Relaxed point defects in Ag2ZnSiTe4 (I-4)

Each is one defect in a periodic cell, named by the atoms that it adds and removes. Nearby atoms may have rearranged, and its site needn't be the most stable one. Unless it was free, the lattice is the bulk crystal's, which may come from another functional.

One interstitial H atom (Ag12HSi6Te24Zn6, charge +1), loosely relaxed in r2SCAN:
49
Lattice="-9.5063 3.1688 -5.9509 -3.1688 9.5063 5.9509 3.1688 9.5063 -5.9509" pbc="T T T"
Ag -6.331 9.503 -8.979
Te -5.013 13.926 -7.631
Te -4.826 7.757 -7.455
Te -7.891 11.234 -7.481
Te -7.874 17.608 -7.453
Te -1.514 11.228 -7.448
H -4.039 14.812 -6.484
Si -6.346 6.342 -5.992
Ag -3.178 9.481 -6.001
Si -6.45 12.597 -5.909
Te -4.907 4.84 -4.535
Te -7.734 7.875 -4.521
Te -1.415 7.868 -4.536
Te -4.921 11.146 -4.533
Te 1.388 11.159 -4.55
Te -7.78 14.207 -4.503
Te -1.419 14.181 -4.504
Te -4.98 17.491 -4.509
Te -7.759 20.53 -4.546
Zn -6.222 3.093 -3.097
Ag -9.57 6.423 -3.095
Ag -3.139 6.325 -3.039
Zn -6.342 9.525 -2.988
Zn -0.029 9.524 -3.016
Ag -9.523 12.668 -3
Ag -3.191 12.665 -3.007
Zn -6.345 15.812 -2.958
Te -4.603 8.149 -1.564
Te -1.641 4.594 -1.511
Te -7.969 10.948 -1.488
Te -1.619 10.968 -1.496
Te -11.033 14.424 -1.497
Te -4.678 14.421 -1.49
Te -1.65 17.279 -1.504
Si -3.168 3.188 -0.067
Si -9.505 9.524 -0.066
Ag -0.01 6.315 -0.027
Si -3.128 9.55 -0.033
Ag -6.315 12.684 -0.024
Ag 0.003 12.703 -0.027
Si -3.158 15.858 -0.034
Ag -6.041 6.688 0.262
Te -1.742 7.991 1.414
Te -4.573 11.032 1.429
Te -1.758 14.333 1.429
Zn -3.167 6.371 2.941
Ag -6.334 9.492 2.891
Zn -3.159 12.673 2.944
Ag -3.176 9.514 5.898

One interstitial H atom (Ag12HSi6Te24Zn6, charge -1), loosely relaxed in r2SCAN:
49
Lattice="-9.5063 3.1688 -5.9509 -3.1688 9.5063 5.9509 3.1688 9.5063 -5.9509" pbc="T T T"
Ag -6.271 9.574 -8.916
Te -1.435 11.278 -7.458
Te -7.83 17.649 -7.453
Te -4.801 7.752 -7.422
Te -7.853 11.277 -7.424
Te -4.781 14.103 -7.418
Ag -3.132 9.563 -6.045
Si -6.325 12.696 -5.966
Ag -9.447 15.866 -6.019
Si -6.307 6.341 -5.928
Ag -3.205 15.841 -5.867
Te -4.848 4.869 -4.47
Te -7.728 7.88 -4.49
Te -4.916 11.144 -4.54
Te 1.452 11.183 -4.508
Te -7.746 14.215 -4.512
Te -1.338 14.258 -4.47
Te -7.715 20.585 -4.503
Te -1.487 7.971 -4.434
Te -4.886 17.57 -4.428
Ag -3.093 12.644 -3.106
Zn -6.262 3.192 -2.985
Ag -9.483 6.357 -2.976
Zn -6.334 9.542 -2.96
Zn 0.029 9.553 -2.987
Ag -9.515 12.721 -2.978
Zn -6.318 15.87 -3.002
Ag -3.205 6.464 -2.868
Zn -0.067 16.028 -2.845
Te -4.712 14.336 -1.619
Te -1.618 4.61 -1.483
Te -7.997 10.945 -1.464
Te -1.633 10.953 -1.472
Te -4.749 8.155 -1.367
Te -11.022 14.37 -1.35
Te -1.8 17.084 -1.292
Ag -6.331 12.69 -0.08
Ag -0.132 18.882 -0.081
Si -3.137 3.218 0.006
Ag -0.008 6.359 -0.004
Si -9.492 9.513 0.015
Si -3.16 9.569 0.036
Si -3.702 15.329 0.513
H -4.594 14.507 1.349
Te -1.752 8.019 1.464
Te -4.552 11.105 1.487
Te -1.617 14.28 1.522
Zn -3.029 12.675 3.027
Ag -6.125 9.454 3.067

One interstitial H atom (Ag12HSi6Te24Zn6, atomic moments summing to 0.7 μB), relaxed in r2SCAN:
49
Lattice="-9.5063 3.1688 -5.9509 -3.1688 9.5063 5.9509 3.1688 9.5063 -5.9509" pbc="T T T"
Ag -6.275 9.572 -8.913
Te -4.808 7.768 -7.413
Te -7.828 11.273 -7.407
Te -1.472 11.294 -7.422
Te -4.787 14.128 -7.41
Te -7.843 17.636 -7.434
Ag -9.467 9.496 -5.969
Ag -3.164 9.569 -6.017
Si -6.311 12.708 -5.957
Si -6.292 6.354 -5.908
Ag -3.194 15.82 -5.85
Te -4.843 4.847 -4.474
Te -7.726 7.868 -4.473
Te -4.91 11.17 -4.507
Te 1.471 11.151 -4.531
Te -7.742 14.229 -4.51
Te -1.313 14.267 -4.451
Te -7.736 20.586 -4.516
Te -1.481 7.962 -4.442
Te -4.903 17.546 -4.416
Ag -3.079 12.674 -3.084
Zn -6.298 3.207 -2.983
Ag -9.506 6.351 -2.982
Zn -6.327 9.534 -2.969
Zn 0.075 9.533 -2.973
Ag -9.487 12.716 -2.996
Zn -6.341 15.863 -2.966
Ag -3.237 6.468 -2.846
Te -4.699 14.347 -1.574
Te -1.62 4.61 -1.467
Te -8.007 10.925 -1.479
Te -1.628 10.935 -1.504
Te -1.71 17.245 -1.461
Te -4.766 8.151 -1.355
Te -10.974 14.401 -1.389
Ag -6.343 12.632 -0.086
Ag 0.039 12.668 -0.085
Si -3.129 3.213 0.024
Si -9.496 9.51 0.013
Si -3.132 9.538 0.005
Si -3.902 15.212 0.671
Te -1.687 8.017 1.42
Te -4.491 11.109 1.465
H -4.764 14.344 1.514
Te -1.658 14.347 1.455
Ag -6.213 9.592 2.972
Zn -3.02 12.702 3.033
Zn -3.139 6.533 3.061
Ag -3.189 9.409 5.784
